Relaxed point defects in TiVInC (P63mc)

Each is one defect in a periodic cell, named by the atoms that it adds and removes. Nearby atoms may have rearranged, and its site needn't be the most stable one. Unless it was free, the lattice is the bulk crystal's, which may come from another functional.

One C vacancy (C23In24Ti24V24), relaxed in PBEsol:
95
Lattice="-9.1459 -5.2804 0 9.1459 -5.2804 0 0 0 13.7046" pbc="T T T"
C -1.53 -7.913 0
C 1.53 -7.913 0
C -6.088 -5.279 0
C -3.049 -5.28 0.006
C 0 -5.28 0.006
C 3.049 -5.28 0.006
C 6.088 -5.279 0
C -4.574 -2.641 0.006
C -1.528 -2.649 0
C 1.528 -2.649 0
C 4.574 -2.641 0.006
Ti 0 -8.789 1.112
Ti -4.573 -6.162 1.131
Ti -1.523 -6.159 1.131
Ti 1.523 -6.159 1.131
Ti 4.573 -6.162 1.131
Ti -6.109 -3.527 1.126
Ti -3.05 -3.52 1.131
Ti 0 -3.507 1.126
Ti 3.05 -3.52 1.131
Ti 6.109 -3.527 1.126
Ti -1.535 -0.886 1.112
Ti 1.535 -0.886 1.112
In -3.049 -7.043 3.538
In 0 -7.049 3.529
In 3.049 -7.043 3.538
In -7.627 -4.404 3.536
In -4.575 -4.399 3.538
In -1.522 -4.399 3.538
In 1.522 -4.399 3.538
In 4.575 -4.399 3.538
In 7.627 -4.404 3.536
In -3.041 -1.756 3.529
In 0 -1.753 3.536
In 3.041 -1.756 3.529
V 0 -8.8 5.84
V -4.573 -6.16 5.84
V -1.525 -6.161 5.84
V 1.525 -6.161 5.84
V 4.573 -6.16 5.84
V -6.096 -3.519 5.842
V -3.048 -3.52 5.84
V 0 -3.522 5.842
V 3.048 -3.52 5.84
V 6.096 -3.519 5.842
V -1.525 -0.881 5.84
V 1.525 -0.881 5.84
C -1.525 -7.921 6.858
C 1.525 -7.921 6.858
C -6.097 -5.28 6.858
C -3.049 -5.28 6.858
C 0 -5.28 6.858
C 3.049 -5.28 6.858
C 6.097 -5.28 6.858
C -4.573 -2.64 6.858
C -1.524 -2.641 6.858
C 1.524 -2.641 6.858
C 4.573 -2.64 6.858
C 0 0 6.86
Ti -3.049 -7.041 7.982
Ti 0 -7.039 7.979
Ti 3.049 -7.041 7.982
Ti -7.619 -4.399 7.985
Ti -4.573 -4.4 7.982
Ti -1.524 -4.4 7.982
Ti 1.524 -4.4 7.982
Ti 4.573 -4.4 7.982
Ti 7.619 -4.399 7.985
Ti -3.05 -1.761 7.979
Ti 0 -1.763 7.985
Ti 3.05 -1.761 7.979
In 0 -8.808 10.39
In -4.577 -6.16 10.39
In -1.523 -6.164 10.39
In 1.523 -6.164 10.39
In 4.577 -6.16 10.39
In -6.106 -3.525 10.403
In -3.047 -3.517 10.39
In 0 -3.51 10.403
In 3.047 -3.517 10.39
In 6.106 -3.525 10.403
In -1.518 -0.876 10.39
In 1.518 -0.876 10.39
V 0 -7.054 12.699
V -3.052 -7.037 12.693
V 3.052 -7.037 12.693
V -7.612 -4.395 12.696
V -4.569 -4.399 12.693
V -1.525 -4.405 12.693
V 1.525 -4.405 12.693
V 4.569 -4.399 12.693
V 7.612 -4.395 12.696
V -3.037 -1.753 12.699
V 0 -1.771 12.696
V 3.037 -1.753 12.699
